Relaxed structures: Im-3m Cs(110) on Fm-3m HfB12(100)

3 cells of Cs(110) on 3 of HfB12(100), with [1-1-1] along [011]; the film is strained by +3.5% and −2.4% in the plane and −0.1% along its normal. The learned potential PET-MAD placed the film on the substrate, for up to three pairs of terminations. DFT then relaxed up to 6 Å on each side of the interface, with the rest of the substrate held and the rest of the film rigid, and the same atoms of each slab alone.

The interface (B108Cs9Hf9), relaxed in r2SCAN+rVV10:
126
Lattice="5.2068 0 0 0 15.6205 0 0 0 35.84" pbc="T T F"
B 3.691 0.273 6.814
B 4.933 1.515 6.81
B 3.691 5.48 6.814
B 4.933 6.722 6.81
B 3.691 10.687 6.814
B 4.933 11.929 6.81
B 2.062 0.059 7.08
B 5.146 3.142 7.082
B 2.062 5.266 7.08
B 5.146 8.348 7.082
B 2.062 10.473 7.08
B 5.146 13.555 7.082
Hf 2.689 2.523 7.345
Hf 2.689 7.729 7.345
Hf 2.689 12.936 7.345
B 0.925 0.887 8.048
B 1.004 4.203 7.955
B 0.925 6.094 8.048
B 1.004 9.41 7.955
B 0.925 11.301 8.048
B 1.004 14.616 7.955
B 4.324 4.284 8.053
B 4.324 9.491 8.053
B 4.324 14.698 8.053
B 4.389 0.822 8.306
B 4.389 6.028 8.306
B 4.389 11.235 8.306
B 1.737 3.471 9.323
B 1.737 8.678 9.323
B 1.737 13.885 9.323
B 1.727 1.683 9.359
B 3.525 3.482 9.36
B 1.727 6.89 9.359
B 3.525 8.689 9.36
B 1.727 12.096 9.359
B 3.525 13.896 9.36
B 3.52 1.689 9.465
B 3.52 6.895 9.465
B 3.52 12.102 9.465
B 2.566 0.817 10.648
B 0.858 2.616 10.616
B 4.39 2.641 10.647
B 2.59 4.35 10.617
B 2.566 6.024 10.648
B 0.858 7.823 10.616
B 4.39 7.848 10.647
B 2.59 9.557 10.617
B 2.566 11.231 10.648
B 0.858 13.03 10.616
B 4.39 13.055 10.647
B 2.59 14.764 10.617
Hf 5.205 0.003 10.656
Hf 5.205 5.21 10.656
Hf 5.205 10.416 10.656
B 1.719 1.719 11.888
B 3.487 1.719 11.888
B 1.719 3.487 11.888
B 3.487 3.487 11.888
B 1.719 6.926 11.888
B 3.487 6.926 11.888
B 1.719 8.694 11.888
B 3.487 8.694 11.888
B 1.719 12.133 11.888
B 3.487 12.133 11.888
B 1.719 13.901 11.888
B 3.487 13.901 11.888
B 0.868 0.87 13.067
B 4.306 0.902 13.089
B 0.907 4.301 13.101
B 4.339 4.344 13.062
B 0.868 6.077 13.066
B 4.306 6.109 13.088
B 0.906 9.508 13.101
B 4.339 9.551 13.062
B 0.868 11.283 13.066
B 4.306 11.316 13.088
B 0.907 14.715 13.102
B 4.339 14.758 13.063
Hf 2.595 2.609 14.114
Hf 2.595 7.816 14.113
Hf 2.595 13.022 14.114
B 5.182 1.762 14.35
B 0.009 3.445 14.349
B 1.77 5.192 14.348
B 3.448 5.233 14.349
B 5.183 6.97 14.348
B 0.009 8.652 14.349
B 1.77 10.398 14.348
B 3.447 10.439 14.348
B 5.183 12.177 14.348
B 0.01 13.86 14.35
B 1.77 15.605 14.35
B 3.448 0.027 14.351
B 1.03 1.03 15.547
B 1.03 6.237 15.545
B 1.03 11.443 15.544
B 4.184 4.186 15.553
B 4.183 9.393 15.553
B 4.183 14.599 15.555
B 4.546 0.668 15.73
B 0.669 4.545 15.722
B 4.545 5.876 15.725
B 0.668 9.751 15.722
B 4.544 11.083 15.723
B 0.667 14.959 15.726
B 3.583 1.631 16.602
B 2.001 2.003 16.601
B 3.214 3.217 16.617
B 1.635 3.59 16.597
B 3.582 6.839 16.597
B 2 7.21 16.6
B 3.212 8.424 16.617
B 1.633 8.797 16.599
B 3.581 12.045 16.595
B 1.999 12.416 16.6
B 3.212 13.63 16.618
B 1.633 14.003 16.602
Cs 0.041 0.032 18.842
Cs 0.014 5.219 18.815
Cs 0.024 10.467 18.811
Cs 3.843 2.64 24.061
Cs 0.372 7.846 24.061
Cs 2.107 13.053 24.061
Cs 0.373 0.035 28.406
Cs 2.109 5.242 28.406
Cs 3.844 10.449 28.406

The strained slab of Im-3m Cs(110) alone (Cs9), relaxed in r2SCAN+rVV10:
9
Lattice="5.2068 0 0 0 15.6205 0 0 0 22.4" pbc="T T F"
Cs 0.26 0.112 6.851
Cs 1.996 5.319 6.851
Cs 3.731 10.525 6.851
Cs 3.731 2.715 11.203
Cs 0.26 7.922 11.203
Cs 1.996 13.129 11.203
Cs 0.261 0.11 15.549
Cs 1.997 5.317 15.549
Cs 3.732 10.524 15.549

The interface (B108Cs9Hf9), relaxed in r2SCAN+rVV10:
126
Lattice="5.2068 0 0 0 15.6205 0 0 0 34.56" pbc="T T F"
B 0.997 0.992 6.827
B 4.22 4.213 6.824
B 0.997 6.199 6.827
B 4.22 9.42 6.824
B 0.997 11.405 6.827
B 4.22 14.627 6.824
B 4.622 0.585 6.922
B 0.588 4.624 6.909
B 4.622 5.792 6.922
B 0.588 9.831 6.909
B 4.622 10.999 6.922
B 0.588 15.038 6.909
B 1.96 1.957 7.663
B 3.253 3.252 7.663
B 1.96 7.164 7.663
B 3.253 8.459 7.663
B 1.96 12.371 7.663
B 3.253 13.666 7.663
B 3.636 1.574 7.885
B 1.576 3.632 7.874
B 3.636 6.781 7.885
B 1.576 8.839 7.874
B 3.636 11.988 7.885
B 1.576 14.046 7.874
B 2.561 0.844 9.074
B 0.848 2.566 9.074
B 4.365 2.642 9.074
B 2.637 4.362 9.073
B 2.561 6.051 9.074
B 0.848 7.772 9.074
B 4.365 7.849 9.074
B 2.637 9.569 9.073
B 2.561 11.258 9.074
B 0.848 12.979 9.074
B 4.365 13.056 9.074
B 2.637 14.776 9.073
Hf 0.002 5.203 9.328
Hf 0.002 10.409 9.328
Hf 0.002 15.616 9.328
B 1.711 1.711 10.342
B 3.48 1.729 10.339
B 1.731 3.478 10.345
B 3.499 3.498 10.338
B 1.711 6.918 10.342
B 3.48 6.935 10.339
B 1.731 8.685 10.345
B 3.499 8.705 10.338
B 1.711 12.125 10.342
B 3.48 12.142 10.339
B 1.731 13.892 10.345
B 3.499 13.912 10.338
B 0.884 0.884 11.542
B 4.323 0.884 11.542
B 0.884 4.323 11.542
B 4.323 4.323 11.542
B 0.884 6.091 11.542
B 4.323 6.091 11.542
B 0.884 9.53 11.542
B 4.323 9.53 11.542
B 0.884 11.298 11.542
B 4.323 11.298 11.542
B 0.884 14.736 11.542
B 4.323 14.736 11.542
Hf 2.619 7.792 12.642
Hf 2.598 13.002 12.688
B 5.18 1.773 12.807
Hf 2.602 2.645 12.761
B 5.169 3.457 12.814
B 1.793 5.215 12.772
B 3.46 5.213 12.815
B 5.167 6.995 12.798
B 5.202 8.674 12.835
B 1.768 10.372 12.828
B 3.445 10.367 12.817
B 0.024 12.193 12.803
B 5.195 13.882 12.843
B 1.775 15.577 12.816
B 3.452 15.578 12.836
B 0.927 0.917 14.032
B 0.915 4.36 14.015
B 0.925 6.144 13.998
B 4.298 11.337 14.027
B 4.336 0.908 14.091
B 4.332 4.348 14.092
B 4.331 6.117 14.082
B 0.917 9.514 14.126
B 4.338 9.534 14.126
B 0.883 11.303 14.076
B 0.881 14.748 14.117
B 4.31 14.744 14.153
B 1.815 1.813 15.165
B 1.785 3.557 15.203
B 1.827 7.008 15.151
B 3.425 12.247 15.161
B 1.694 12.164 15.312
B 3.592 1.75 15.388
B 3.591 3.631 15.446
B 3.544 6.879 15.409
B 3.619 8.747 15.467
B 1.726 8.759 15.481
B 1.609 13.974 15.458
B 3.531 14.007 15.508
Hf 0.108 5.246 16.143
Hf 0.054 0.127 16.181
Hf 0.022 10.502 16.182
B 4.692 2.635 16.312
B 2.674 9.875 16.344
B 4.628 7.689 16.436
B 2.525 15.103 16.358
B 2.385 4.412 16.527
B 0.687 12.89 16.482
B 2.414 1.125 16.625
B 1.187 2.635 16.623
B 2.343 6.181 16.604
B 1.075 7.489 16.642
B 2.803 11.533 16.644
B 4.196 12.727 16.616
Cs 2.952 8.339 19.429
Cs 3.416 3.046 19.457
Cs 2.546 13.665 19.492
Cs 0.517 0.569 23.881
Cs 2.252 5.775 23.881
Cs 3.988 10.982 23.881
Cs 3.989 3.171 28.226
Cs 0.518 8.377 28.226
Cs 2.253 13.584 28.226
